Relaxed structures from a DFT study of these cases:
- N on O's site with added F near the interface of amorphous Al2O3 on amorphous InGaZnO4
- N on O's site near the interface of amorphous Al2O3 on amorphous InGaZnO4

They can include metastable forms and reference structures, such as a clean host or a free molecule. Learned potentials proposed many of the starting structures, and made any amorphous part.

A periodic cell (Al52Ga20In20NO157Zn20, charge +1, net moment 2 μB), relaxed in r2SCAN:
270
Lattice="11 0 0 0 11 0 0 0 25.6374" pbc="T T T"
Ga 8.301 3.732 0.307
O 7.585 9.482 0.256
O 0.286 9.923 0.265
In 2.581 3.951 0.503
Zn 6.917 0.247 0.671
Zn 3.552 0.542 0.673
O 5.734 7.182 0.688
Ga 5.703 5.294 1.086
O 8.988 5.318 1.055
In 10.966 6.142 1.143
In 3.595 7.515 1.086
O 1.405 7.719 1.139
In 9.424 9.097 1.084
O 5.87 3.23 1.193
O 3.851 5.384 1.344
O 3.104 2.205 1.645
O 9.061 2.662 1.64
Zn 10.969 2.892 1.649
O 3.363 9.815 1.598
O 0.408 0.974 1.773
Zn 1.487 9.639 1.852
O 0.926 4.469 2.183
O 5.847 0.296 2.361
O 9.664 7.518 2.542
Ga 5.832 2.117 2.592
O 8.835 10.566 2.562
O 6.413 5.542 2.904
Zn 8.469 5.784 2.891
O 4.337 7.707 3.096
Ga 10.408 0.302 3.152
Ga 2.868 2.022 3.436
Zn 8.866 2.845 3.546
O 0.433 9.711 3.518
In 4.325 9.893 3.477
O 1.101 6.713 3.722
O 7.155 2.093 3.894
O 4.622 2.7 3.909
Zn 4.988 4.698 3.982
Ga 1.347 4.867 3.967
Ga 10.764 7.955 3.973
O 2.951 0.363 4.166
O 9.343 4.563 4.225
In 7.453 10.925 4.225
Zn 2.919 7.121 4.289
In 6.088 7.351 4.275
O 1.659 2.998 4.37
O 6.072 9.409 4.474
O 10.105 1.458 4.559
O 3.216 5.18 4.588
Zn 1.646 10.18 5.026
O 7.958 6.96 5.06
O 3.009 8.84 5.139
Ga 5.723 2.373 5.521
O 6.187 4.207 5.626
O 8.815 10.109 5.634
Zn 0.111 2.893 5.65
O 10.68 8.076 5.776
O 0.816 4.864 5.883
In 8.331 5.067 5.93
O 6.632 0.887 6.024
O 5.06 6.812 6.078
In 2.762 3.999 6.36
O 4.124 2.298 6.577
In 9.82 0.526 6.725
Zn 0.333 6.504 6.731
In 8.734 8.263 6.68
O 0.892 10.72 6.74
In 3.931 8.29 6.94
Zn 2.736 0.873 7.094
O 9.685 2.649 7.089
O 1.465 2.493 7.17
Zn 5.595 5.383 7.281
O 9.438 6.235 7.418
O 4.184 10.361 7.36
O 1.812 7.621 7.584
In 6.39 10.798 7.748
N 7.38 4.439 7.794
O 7.025 8.773 7.813
Ga 0.853 9.223 7.853
O 3.977 4.493 8.018
O 8.445 0.381 8.372
Ga 4.36 2.676 8.531
O 10.148 8.896 8.479
O 6.021 1.849 8.65
In 8.04 2.511 8.583
In 0.225 3.069 8.785
O 3.299 1.136 9.091
Zn 8.587 5.543 9.064
O 4.25 8.252 9.069
O 5.998 6.002 9.176
O 1.96 9.703 9.334
Ga 3.876 10.157 9.263
O 10.921 1.077 9.385
Zn 2.239 7.537 9.556
O 9.416 3.862 9.659
In 6.341 8.125 9.672
O 5.672 10.38 9.884
Zn 1.618 0.506 10.015
O 1.656 3.912 10.003
Ga 9.995 7.942 10.083
O 8.312 7.094 10.222
Ga 4.679 5.237 10.26
In 9.375 0.176 10.405
O 4.499 3.377 10.364
O 0.463 6.907 10.363
Zn 5.989 1.326 10.566
O 7.933 1.696 10.658
O 3.203 6.357 10.721
Ga 2.837 3.004 11.185
O 9.762 9.355 11.286
O 2.131 1.382 11.622
In 1.176 5.327 11.611
In 9.141 2.991 11.749
O 3.413 9.333 11.767
O 5.438 5.892 11.918
Ga 4.232 7.478 11.925
Zn 7.51 6.356 11.992
O 5.927 8.432 11.962
O 5.169 1.209 12.267
O 10.972 3.633 12.281
Zn 5.036 10.298 12.345
O 8.131 4.642 12.447
O 10.074 0.984 12.461
O 2.806 4.213 12.547
Ga 0.877 1.228 12.935
Ga 9.816 8.936 13.098
O 8.314 7.779 13.233
Ga 2.3 9.103 13.264
Zn 4.355 4.881 13.396
O 0.554 8.265 13.388
O 3.274 7.341 13.462
O 0.518 5.616 13.619
Ga 5.944 2.023 13.678
O 7.815 2.192 13.721
Ga 6.699 8.449 13.798
O 1.511 10.736 13.826
O 5.881 3.833 13.98
Al 0.05 3.985 14.091
Al 7.733 4.093 14.075
O 6.26 10.204 14.054
O 0.797 2.369 14.335
Al 0.629 6.984 14.633
O 9.521 9.987 14.57
In 9.316 1.101 14.783
O 9.405 3.794 14.854
O 7.45 5.609 15.041
O 3.104 9.237 15.053
O 5.723 7.62 15.221
O 4.128 5.694 15.309
Al 3.64 7.513 15.294
O 5.338 1.464 15.371
O 10.2 7.267 15.607
Al 1.93 10.447 15.577
O 1.976 6.769 15.698
Al 6.187 10.937 15.668
O 3.058 3.384 15.772
Al 5.815 5.72 15.836
O 0.674 4.251 15.978
Al 2.453 5.042 16.045
Al 1.386 2.499 16.058
Al 8.637 6.515 16.051
Al 9.827 9.011 16.063
O 7.833 0.323 16.212
O 2.239 0.987 16.279
O 8.172 8.28 16.326
O 0.476 9.684 16.344
Al 4.588 2.77 16.394
O 10.505 1.874 16.503
Al 9.779 3.57 16.678
O 5.732 4.121 16.763
O 5.525 9.759 16.788
Al 6.512 8.238 16.939
O 8.054 2.821 17.245
O 8.921 5.157 17.186
O 3.95 7.668 17.271
O 6.651 6.41 17.367
Al 7.264 4.341 17.628
O 2.738 10.175 17.701
Al 7.891 1.158 17.777
O 2.505 5.209 17.819
Al 4.187 9.312 17.848
O 4.287 1.949 17.912
O 1.534 2.59 18.028
Al 2.632 1.055 18.128
Al 0.996 9.599 18.057
Al 2.727 6.873 18.319
O 10.319 3.529 18.489
O 1.373 7.958 18.537
O 10.183 9.11 18.526
O 6.474 0.542 18.639
Al 10.877 1.795 18.628
Al 1.163 4.306 18.652
O 6.749 8.517 18.713
O 0.867 0.216 18.817
O 9.312 0.824 18.762
O 0.128 5.756 18.89
Al 9.461 5.063 19.213
Al 7.207 6.803 19.155
O 7.467 4.761 19.333
O 8.949 6.851 19.317
Al 10.703 7.453 19.262
Al 5.11 1.532 19.463
O 4.552 9.352 19.634
Al 9.477 10.305 19.649
Al 6.378 9.983 19.794
O 3.333 0.908 19.879
O 3.454 6.741 19.932
O 1.892 4.242 20.342
O 0.451 1.93 20.432
O 5.985 2.819 20.45
O 5.949 6.405 20.353
O 7.992 10.182 20.512
Al 0.975 0.211 20.708
Al 4.839 7.775 20.741
Al 6.154 4.639 20.795
O 5.563 0.369 20.876
O 9.771 4.725 20.942
O 2.074 9.771 20.852
Al 3.759 10.496 20.941
O 0.111 7.496 20.994
Al 2.951 5.485 21.06
O 10.449 10.373 21.076
Al 1.301 3.001 21.479
O 6.194 8.793 21.466
O 4.381 4.592 21.647
Al 6.595 1.673 21.816
Al 0.054 5.799 21.812
Al 1.667 8.184 21.774
O 3.612 8.229 22.015
Al 7.593 9.622 22.14
O 8.266 2.346 22.247
O 1.82 6.285 22.154
O 7.195 4.865 22.306
Al 8.879 4.196 22.391
O 0.999 0.489 22.526
O 2.697 2.467 22.509
O 0.43 3.973 22.637
O 3.869 10.935 22.762
Al 4.145 3.385 22.926
Al 10.612 10.252 22.868
O 6.99 0.112 23.011
O 9.063 9.085 22.994
O 5.614 2.412 23.131
O 9.796 5.951 23.099
Al 2.469 0.86 23.309
O 0.775 8.873 23.282
O 5.036 6.442 23.642
Al 4.156 7.912 23.643
Al 6.591 5.762 23.721
Al 5.352 10.831 23.743
Al 9.288 7.473 23.774
Al 8.703 1.716 23.865
O 10.003 0.531 24.194
O 9.316 3.538 24.206
O 7.592 7.168 24.21
Al 0.103 3.933 24.333
O 5.373 9.127 24.267
O 4.067 3.486 24.698
O 2.842 8.06 24.779
O 2.144 0.543 24.972
Al 5.721 2.657 25.024
Al 1.057 8.411 25.02
O 6.696 4.6 25.102
O 5.2 0.818 25.231
O 7.508 1.953 25.184
O 1.014 5.145 25.209
O 10.278 7.679 25.241
Al 6.572 8.222 25.219
O 0.573 2.58 25.367
Al 0.441 0.75 25.521

A periodic cell (Al52Ga20In20NO157Zn20, net moment 1 μB), relaxed in r2SCAN:
270
Lattice="11 0 0 0 11 0 0 0 25.6374" pbc="T T T"
O 7.572 9.477 0.223
Ga 8.294 3.757 0.32
O 0.288 9.921 0.252
In 2.563 3.953 0.473
Zn 6.943 0.257 0.645
Zn 3.559 0.537 0.673
O 5.699 7.193 0.672
Ga 5.686 5.301 1.062
O 8.939 5.344 1.104
In 3.556 7.498 1.087
In 9.412 9.084 1.054
O 5.856 3.239 1.16
In 10.927 6.146 1.18
O 1.375 7.715 1.151
O 3.833 5.375 1.313
O 3.107 2.22 1.62
O 9.085 2.68 1.623
O 3.325 9.804 1.567
Zn 10.99 2.908 1.66
O 0.418 0.983 1.752
Zn 1.453 9.628 1.876
O 0.916 4.502 2.199
O 5.798 0.286 2.297
O 8.807 10.608 2.438
Ga 5.771 2.108 2.537
O 9.646 7.549 2.558
O 6.36 5.556 2.863
Zn 8.437 5.809 2.974
Ga 10.378 0.296 3.089
O 4.225 7.688 3.1
Ga 2.823 2.048 3.408
Zn 8.839 2.883 3.527
O 0.405 9.735 3.547
In 4.238 9.881 3.458
O 7.147 2.045 3.791
O 1.041 6.722 3.789
O 4.586 2.684 3.878
Zn 4.944 4.692 3.961
Ga 1.318 4.873 4.007
Ga 10.721 7.996 4.014
O 2.897 0.379 4.096
In 7.368 10.883 4.072
In 6.003 7.331 4.225
O 1.586 3 4.316
O 9.317 4.558 4.28
Zn 2.85 7.146 4.355
O 6.006 9.379 4.369
O 10.08 1.451 4.491
O 3.191 5.194 4.613
O 7.862 6.888 5.004
O 2.932 8.909 5.143
Zn 1.629 10.334 5.111
Ga 5.781 2.381 5.409
O 6.282 4.171 5.398
O 8.718 9.989 5.422
Zn 0.196 2.849 5.687
O 10.55 8.021 5.817
O 6.52 0.799 5.893
O 0.821 4.851 5.952
In 8.182 4.988 5.968
O 5.016 7.008 6.089
In 9.72 0.466 6.437
In 2.791 4.146 6.498
In 8.588 8.206 6.599
O 4.336 2.567 6.681
O 0.665 10.66 6.727
Zn 0.191 6.459 6.769
In 3.778 8.414 6.973
O 9.778 2.558 7.054
O 1.606 2.474 7.186
O 9.245 6.186 7.426
Zn 3.073 1.204 7.499
Zn 5.613 5.916 7.512
O 4.1 10.487 7.477
O 1.699 7.643 7.589
In 6.3 10.78 7.676
N 6.959 4.294 7.783
O 6.978 8.758 7.824
Ga 0.744 9.245 7.897
O 4.003 4.882 7.98
O 8.418 0.322 8.099
Ga 5.163 3.357 8.257
In 8.111 2.458 8.485
O 6.111 1.748 8.601
O 10.056 8.946 8.637
In 0.233 2.96 8.778
Zn 8.369 5.474 9.086
O 4.197 8.308 9.059
O 1.865 9.652 9.382
Ga 3.833 10.173 9.433
O 3.311 1.067 9.497
O 6.02 6.125 9.46
O 10.89 1.072 9.593
O 9.353 3.797 9.583
Zn 2.238 7.543 9.553
In 6.333 8.201 9.761
O 1.769 3.772 9.87
O 5.721 10.338 9.899
In 9.31 10.829 9.95
O 4.771 3.445 10.135
Ga 10.032 7.816 10.165
Zn 1.523 0.351 10.255
O 0.512 6.793 10.346
O 8.341 7.051 10.284
Zn 6.05 1.3 10.506
Ga 4.708 5.255 10.532
O 8.053 1.435 10.572
Ga 3.071 2.712 10.82
O 3.235 6.441 10.789
O 9.815 9.328 11.297
In 1.386 5.173 11.493
O 2.111 1.389 11.729
In 9.161 2.797 11.692
O 3.416 9.414 11.794
Zn 7.541 6.261 12.011
Ga 4.236 7.527 12.016
O 5.907 8.489 12.003
O 10.905 3.756 12.127
O 3.144 4.092 12.143
O 5.444 5.95 12.143
O 5.221 1.258 12.223
O 8.091 4.487 12.373
Zn 5.07 10.352 12.373
O 10.139 1.141 12.819
Ga 0.967 1.312 13.107
Ga 9.826 8.9 13.091
O 8.316 7.733 13.223
Ga 2.308 9.175 13.313
O 0.587 8.255 13.361
Zn 4.309 4.789 13.466
O 3.238 7.418 13.518
O 0.883 5.51 13.639
Ga 5.947 2.024 13.694
O 7.806 2.189 13.808
Ga 6.718 8.442 13.792
Al 0.021 4.014 13.876
O 5.878 3.817 14.034
O 1.505 10.763 13.951
Al 7.753 4.058 14.055
O 6.29 10.21 14.063
O 1.034 2.657 14.325
Al 0.746 6.948 14.567
O 9.506 9.905 14.572
In 9.311 1.03 14.798
O 9.496 3.946 14.808
O 7.456 5.586 15.016
O 3.156 9.281 15.1
O 5.759 7.628 15.231
O 4.135 5.717 15.304
Al 3.663 7.546 15.333
O 5.322 1.445 15.38
O 10.253 7.197 15.48
Al 1.969 10.447 15.688
Al 6.2 10.934 15.677
O 3.084 3.432 15.828
Al 5.831 5.713 15.83
O 1.996 6.811 15.766
Al 8.707 6.451 15.97
Al 9.879 8.928 16.011
Al 1.399 2.558 16.096
Al 2.478 5.084 16.11
O 7.845 0.289 16.232
O 2.238 1.03 16.306
O 10.532 1.905 16.382
Al 4.605 2.772 16.41
O 0.709 4.29 16.37
O 8.249 8.192 16.352
O 0.48 9.651 16.385
Al 9.852 3.601 16.658
O 5.747 4.116 16.77
O 5.564 9.75 16.8
Al 6.567 8.221 16.94
O 8.078 2.813 17.194
O 8.928 5.157 17.177
O 3.973 7.689 17.286
O 6.627 6.4 17.381
Al 7.29 4.329 17.61
O 2.736 10.179 17.681
Al 7.918 1.165 17.77
Al 4.208 9.331 17.842
O 4.299 1.945 17.926
O 2.607 5.24 17.878
O 1.533 2.56 18.101
Al 0.983 9.587 18.106
Al 2.636 1.068 18.153
Al 2.764 6.905 18.347
O 10.282 3.498 18.514
Al 1.137 4.342 18.498
O 6.499 0.552 18.642
O 1.392 7.958 18.582
O 10.202 9.094 18.593
Al 10.899 1.812 18.727
O 6.791 8.521 18.715
O 9.341 0.824 18.757
O 0.103 5.764 18.843
O 0.875 0.207 18.859
Al 7.216 6.794 19.146
Al 9.463 5.046 19.224
O 7.476 4.736 19.324
Al 10.699 7.439 19.286
O 8.946 6.831 19.364
Al 5.126 1.522 19.468
O 4.571 9.355 19.627
Al 9.488 10.31 19.667
Al 6.398 9.983 19.789
O 3.35 0.891 19.887
O 3.476 6.774 19.961
O 1.845 4.282 20.303
O 5.963 6.4 20.349
O 0.441 1.912 20.498
O 5.998 2.808 20.451
O 8 10.206 20.524
Al 0.98 0.195 20.747
Al 6.161 4.631 20.773
Al 4.859 7.773 20.755
O 5.578 0.36 20.878
O 2.077 9.759 20.856
Al 3.768 10.477 20.95
O 9.79 4.707 20.952
Al 2.946 5.479 21.027
O 0.124 7.468 21.011
O 10.446 10.372 21.105
Al 1.31 3.044 21.453
O 6.215 8.787 21.464
O 4.378 4.581 21.61
Al 6.604 1.667 21.817
Al 0.079 5.781 21.824
Al 1.678 8.172 21.781
O 3.631 8.268 22.021
Al 7.599 9.628 22.144
O 1.854 6.286 22.163
O 8.272 2.347 22.253
O 7.194 4.864 22.292
Al 8.875 4.202 22.389
O 2.696 2.467 22.478
O 1.01 0.45 22.559
O 0.466 3.997 22.649
O 3.873 10.949 22.759
Al 4.145 3.385 22.898
Al 10.615 10.24 22.891
O 6.987 0.109 23.017
O 9.062 9.084 23.006
O 5.618 2.422 23.117
O 9.795 5.944 23.097
Al 2.477 0.875 23.309
O 0.766 8.847 23.287
O 5.029 6.44 23.612
Al 4.142 7.906 23.646
Al 6.585 5.763 23.701
Al 5.349 10.828 23.741
Al 9.281 7.465 23.768
Al 8.715 1.733 23.875
O 10.004 0.541 24.203
O 9.318 3.55 24.208
O 7.581 7.166 24.198
Al 0.1 3.952 24.336
O 5.354 9.125 24.262
O 4.057 3.492 24.668
O 2.823 8.033 24.777
O 2.155 0.562 24.972
Al 5.715 2.663 25.003
Al 1.043 8.395 25.027
O 6.694 4.609 25.084
O 5.197 0.828 25.214
O 7.508 1.963 25.18
O 0.984 5.171 25.224
O 10.261 7.669 25.241
Al 6.554 8.22 25.207
O 0.589 2.598 25.36
Al 0.452 0.757 25.515

A periodic cell (Al52Ga20In20NO157Zn20, charge +3, net moment 2 μB), relaxed in r2SCAN:
270
Lattice="11 0 0 0 11 0 0 0 25.6374" pbc="T T T"
Ga 8.3 3.659 0.263
O 7.563 9.454 0.289
O 0.276 9.893 0.28
In 2.534 3.868 0.473
Zn 6.882 0.217 0.693
Zn 3.543 0.507 0.657
O 5.704 7.159 0.703
Ga 5.762 5.261 0.98
O 8.97 5.271 0.97
In 10.938 6.115 1.081
In 3.549 7.483 1.106
In 9.409 9.063 1.1
O 5.903 3.161 1.2
O 1.385 7.684 1.151
O 3.889 5.26 1.432
O 3.132 2.18 1.647
O 9.02 2.6 1.613
O 3.353 9.792 1.582
Zn 10.929 2.844 1.68
O 0.378 0.928 1.767
Zn 1.477 9.611 1.871
O 0.859 4.459 2.175
O 5.842 0.262 2.412
O 9.684 7.452 2.52
Ga 5.835 2.088 2.642
O 8.812 10.423 2.696
O 6.378 5.432 2.828
Zn 8.478 5.705 2.794
O 4.245 7.674 3.09
Ga 10.398 0.23 3.157
Zn 4.447 4.701 3.283
Ga 2.878 1.968 3.429
In 4.345 9.872 3.434
Zn 8.812 2.77 3.505
O 0.479 9.681 3.577
O 1.156 6.723 3.83
O 4.624 2.783 3.926
O 7.101 2.046 4.025
Ga 1.2 4.852 3.96
In 6.108 7.229 3.994
Ga 10.783 7.92 3.957
O 9.295 4.519 4.124
O 3.001 0.33 4.171
O 1.617 2.917 4.31
O 9.995 1.449 4.433
In 7.501 10.878 4.437
O 3.083 5.118 4.564
Zn 2.969 7.106 4.567
O 6.032 9.296 4.594
O 7.884 6.896 5.01
Zn 1.714 10.164 5.092
O 3.147 8.888 5.273
Ga 5.795 2.347 5.546
Zn 10.983 2.629 5.591
O 4.987 6.773 5.747
O 0.598 4.644 5.818
In 8.335 5.011 5.848
O 10.555 7.929 5.753
O 8.857 10.153 5.867
O 6.413 0.712 6.116
In 2.598 3.791 6.17
O 6.591 3.914 6.28
O 4.154 2.362 6.589
Zn 0.152 6.302 6.648
In 8.634 8.195 6.595
In 4.794 8.683 6.56
Zn 5.275 5.271 6.804
O 0.971 10.478 6.851
O 1.385 2.267 7.049
O 9.624 2.393 7.17
In 9.936 0.195 7.299
Zn 2.723 0.779 7.307
O 9.239 6.083 7.4
O 1.566 7.176 7.638
O 6.78 8.755 7.589
O 4.135 10.415 7.684
O 3.704 4.675 7.826
Ga 0.952 8.878 7.868
In 6.294 10.912 8.048
Ga 4.339 2.875 8.42
O 10.127 8.914 8.409
O 6.372 5.682 8.541
In 8.034 2.568 8.575
O 8.292 0.314 8.685
O 6.003 1.985 8.71
In 0.274 2.9 8.718
Zn 2.915 6.371 8.734
O 4.327 7.826 8.672
N 7.131 4.822 9.044
O 3.081 1.659 9.187
O 10.864 0.893 9.339
Zn 9.256 5.609 9.316
O 1.931 9.569 9.318
Ga 3.771 9.504 9.403
In 6.294 7.885 9.507
O 9.541 3.715 9.615
O 1.6 3.997 9.895
O 5.571 9.955 9.936
Zn 1.603 0.296 9.998
Ga 9.86 8.127 10.074
O 4.576 3.501 10.248
O 8.159 7.274 10.159
O 10.72 6.54 10.327
In 9.274 0.332 10.637
Zn 5.921 2.059 10.722
O 2.968 6.399 10.73
O 7.859 1.913 10.76
Ga 2.755 2.816 10.799
Ga 4.278 5.085 11.107
O 5.564 6.371 11.248
O 9.783 9.46 11.346
O 1.94 1.362 11.532
In 1.111 5.432 11.49
O 3.422 9.379 11.567
In 9.133 3.187 11.762
Ga 4.268 7.659 11.935
Zn 7.598 6.563 11.982
Zn 5.246 10.377 11.996
O 3.098 4.145 12.241
O 5.2 1.239 12.26
O 10.941 3.831 12.272
O 5.874 8.588 12.324
O 7.99 4.769 12.409
O 10.03 1.132 12.551
Ga 0.861 1.286 12.983
Ga 9.842 8.948 13.151
Ga 2.344 9.196 13.205
O 8.318 7.853 13.305
O 0.601 8.301 13.289
O 3.28 7.454 13.43
O 0.896 5.63 13.62
Ga 5.99 1.947 13.744
O 7.822 2.312 13.824
O 5.782 3.804 13.813
O 1.522 10.79 13.819
Zn 3.904 4.24 13.973
Ga 6.737 8.637 13.965
Al 0.097 4.116 14.077
Al 7.655 4.184 14.052
O 1.006 2.577 14.232
O 6.511 10.434 14.193
Al 0.727 7.061 14.568
O 9.568 10.004 14.617
In 9.225 1.068 14.804
O 9.427 4.076 14.79
O 7.355 5.661 15.037
O 3.163 9.338 15.002
O 4.087 5.78 15.321
Al 3.661 7.615 15.291
O 5.712 7.715 15.306
O 5.369 1.534 15.467
O 10.241 7.304 15.481
Al 1.977 10.504 15.587
O 3.122 3.499 15.696
O 1.984 6.914 15.745
Al 6.248 0.025 15.816
Al 5.766 5.847 15.885
Al 8.692 6.521 15.908
Al 1.329 2.555 16.025
O 0.706 4.335 15.989
Al 2.401 5.176 16.091
Al 9.867 9.022 16.122
O 7.901 0.365 16.345
O 2.241 1.079 16.251
O 10.482 1.99 16.302
O 8.203 8.254 16.318
O 0.529 9.708 16.329
Al 4.612 2.832 16.462
Al 9.75 3.658 16.63
O 5.723 4.196 16.736
O 5.559 9.806 16.856
Al 6.555 8.274 16.991
O 8.047 2.921 17.215
O 8.919 5.253 17.154
O 3.938 7.731 17.29
O 6.596 6.444 17.435
Al 7.259 4.463 17.604
O 2.754 10.247 17.657
Al 7.912 1.285 17.846
O 2.513 5.266 17.843
Al 4.192 9.363 17.866
O 4.246 2.042 17.956
O 1.508 2.642 18.004
Al 1.015 9.648 18.046
Al 2.615 1.11 18.128
Al 2.733 6.938 18.348
O 10.308 3.572 18.453
O 10.166 9.158 18.454
O 6.47 0.641 18.648
O 1.376 8.022 18.572
Al 10.898 1.874 18.729
Al 1.158 4.364 18.654
O 6.798 8.568 18.749
O 0.88 0.266 18.811
O 9.348 0.915 18.789
O 0.123 5.803 18.869
Al 9.459 5.108 19.219
Al 7.222 6.846 19.193
O 7.484 4.802 19.33
Al 10.704 7.496 19.274
O 8.96 6.894 19.363
Al 5.093 1.586 19.488
O 4.561 9.39 19.641
Al 9.484 10.351 19.625
Al 6.386 10.033 19.805
O 3.323 0.936 19.885
O 3.468 6.775 19.947
O 1.898 4.271 20.338
O 5.964 6.44 20.388
O 0.476 1.956 20.462
O 5.982 2.858 20.459
O 8.004 10.256 20.508
Al 1.001 0.22 20.713
Al 6.164 4.667 20.796
Al 4.85 7.81 20.756
O 5.56 0.407 20.883
O 9.797 4.727 20.931
O 2.097 9.782 20.851
Al 3.768 10.527 20.947
O 0.126 7.512 21
O 10.473 10.368 21.046
Al 2.965 5.511 21.069
Al 1.332 3.034 21.493
O 6.206 8.842 21.465
O 4.387 4.614 21.663
Al 6.594 1.7 21.812
Al 0.062 5.813 21.819
Al 1.685 8.193 21.779
O 3.625 8.229 22.036
Al 7.618 9.649 22.127
O 8.271 2.34 22.22
O 1.827 6.296 22.163
O 7.215 4.864 22.295
Al 8.898 4.184 22.377
O 1.007 0.489 22.522
O 2.708 2.478 22.525
O 0.437 3.983 22.641
O 3.876 10.942 22.766
Al 4.155 3.402 22.939
Al 10.627 10.242 22.852
O 7.013 0.124 23.022
O 9.075 9.079 22.975
O 5.612 2.413 23.138
O 9.791 5.944 23.094
Al 2.472 0.861 23.312
O 0.792 8.878 23.286
Al 6.604 5.755 23.698
O 5.042 6.428 23.685
Al 4.15 7.893 23.662
Al 5.364 10.814 23.734
Al 8.682 1.662 23.829
Al 9.28 7.468 23.762
O 10.008 0.51 24.182
O 9.321 3.501 24.185
O 7.589 7.159 24.22
Al 0.098 3.906 24.33
O 5.365 9.115 24.275
O 4.073 3.481 24.719
O 2.833 8.016 24.798
O 2.131 0.53 24.971
Al 5.718 2.611 25.026
Al 1.047 8.399 25.021
O 6.689 4.565 25.068
O 5.198 0.787 25.234
O 7.503 1.92 25.158
O 1.035 5.119 25.192
O 10.273 7.666 25.228
Al 6.555 8.202 25.222
O 0.582 2.568 25.388
Al 0.426 0.721 25.521
